Relaxed surfaces of InZnAsSe (Pmn21)

Miller indices refer to the conventional cell with roughly a = 4.2 Å, b = 8.3 Å, c = 5.9 Å. A slab's termination, or an adsorbate's site, needn't be the most stable one. Unless it was free, the lattice is the bulk crystal's, which may come from another functional.

A (010) slab (4 As, 4 In, 4 Se and 4 Zn atoms), relaxed in r2SCAN:
16
Lattice="4.1869 0 0 0 5.866 0 0 0 29.1488" pbc="T T F"
Se 0 1.452 7.074
Zn 2.093 2.551 7.688
As 2.093 4.364 9.239
In 0 0.03 9.316
In 2.093 2.958 11.455
As 0 1.411 11.557
Zn 0 0.016 13.54
Se 2.093 4.487 13.649
Se 0 1.554 15.499
Zn 2.093 2.949 15.609
As 2.093 4.344 17.592
In 0 0.025 17.694
In 2.093 2.963 19.833
As 0 1.431 19.91
Zn 0 5.484 21.461
Se 2.093 4.385 22.075

A (100) slab (6 As, 6 In, 6 Se and 6 Zn atoms), relaxed in r2SCAN:
24
Lattice="5.866 0 0 0 8.345 0 0 0 24.8072" pbc="T T F"
As 4.424 7.176 6.796
Se 4.38 3.251 7.175
In 3.204 0.952 7.62
Zn 3.212 5.323 7.727
In 5.715 7.301 9.096
Zn 5.723 3.167 9.221
As 1.251 1.172 9.284
Se 1.397 5.129 9.345
Se 4.332 3.224 11.341
As 4.241 7.167 11.285
In 2.802 1.007 11.405
Zn 2.81 5.208 11.431
Zn 5.743 3.137 13.377
In 5.735 7.338 13.402
As 1.308 1.178 13.522
Se 1.399 5.121 13.466
Se 4.33 3.216 15.462
As 4.184 7.173 15.524
Zn 2.79 5.177 15.586
In 2.782 1.044 15.711
Zn 0.279 3.022 17.081
In 0.271 7.393 17.188
Se 1.447 5.094 17.632
As 1.49 1.169 18.011

A (122) slab (10 As, 10 In, 10 Se and 10 Zn atoms), relaxed in r2SCAN with the first 8 atoms held:
40
Lattice="10.2004 0 0 3.3734 9.6515 0 0 0 22.8782" pbc="T T F"
As 10.134 6.426 11.334
Zn 5.959 1.547 11.427
Se 6.7 3.951 11.442
In 2.544 6.364 11.442
Se 3.475 1.48 11.544
In 9.384 3.94 11.462
As 3.559 8.758 11.475
Zn 5.987 8.769 11.456
As 3.252 8.908 6.9
As 3.518 1.662 6.96
Se 10.039 6.454 7.223
Se 6.802 4.039 7.294
In 5.76 9.106 7.632
In 2.395 6.63 7.737
Zn 5.747 1.912 7.798
Zn 9.111 4.3 7.836
In 2.611 2.654 9.223
In 9.416 0.256 9.295
As 10.19 2.745 9.278
Zn 6.022 5.145 9.317
Zn 9.35 7.582 9.326
Se 6.732 0.33 9.376
As 3.585 5.077 9.406
Se 6.862 7.52 9.45
As 6.797 0.362 13.388
Se 6.766 7.479 13.433
In 9.399 0.361 13.568
Zn 2.563 2.717 13.582
As 10.337 2.787 13.624
Se 3.474 5.056 13.589
Zn 5.999 5.07 13.646
In 9.466 7.507 13.653
Zn 5.738 9.026 14.962
In 5.821 1.97 15.129
Zn 2.307 6.585 15.119
In 9.125 4.372 15.308
Se 3.284 1.5 15.616
Se 3.478 8.676 15.671
As 6.59 4.282 15.901
As 10.269 6.601 15.973

A (110) slab (6 As, 6 In, 6 Se and 6 Zn atoms), relaxed in r2SCAN:
24
Lattice="5.866 0 0 0 9.3364 0 0 0 26.5287" pbc="T T F"
As 4.504 0.064 7.789
Zn 2.94 7.796 8.345
Se 1.356 6.298 9.049
In 3.276 1.649 9.44
In 5.787 8.389 9.923
Se 4.417 3.883 10.009
As 1.271 1.069 10.966
Zn 2.811 5.506 10.951
Zn 5.73 2.906 11.845
As 4.23 7.342 11.767
Se 1.424 4.575 12.8
In 2.813 9.292 12.796
Se 4.357 1.945 13.729
In 5.746 6.564 13.732
Zn 2.797 3.614 14.684
As 1.297 8.515 14.762
Zn 5.744 1.014 15.578
As 4.204 5.451 15.562
Se 1.484 2.637 16.52
In 2.854 7.468 16.606
In 0.343 4.871 17.089
Se 4.289 0.222 17.48
Zn 0.007 8.06 18.183
As 1.571 6.456 18.739
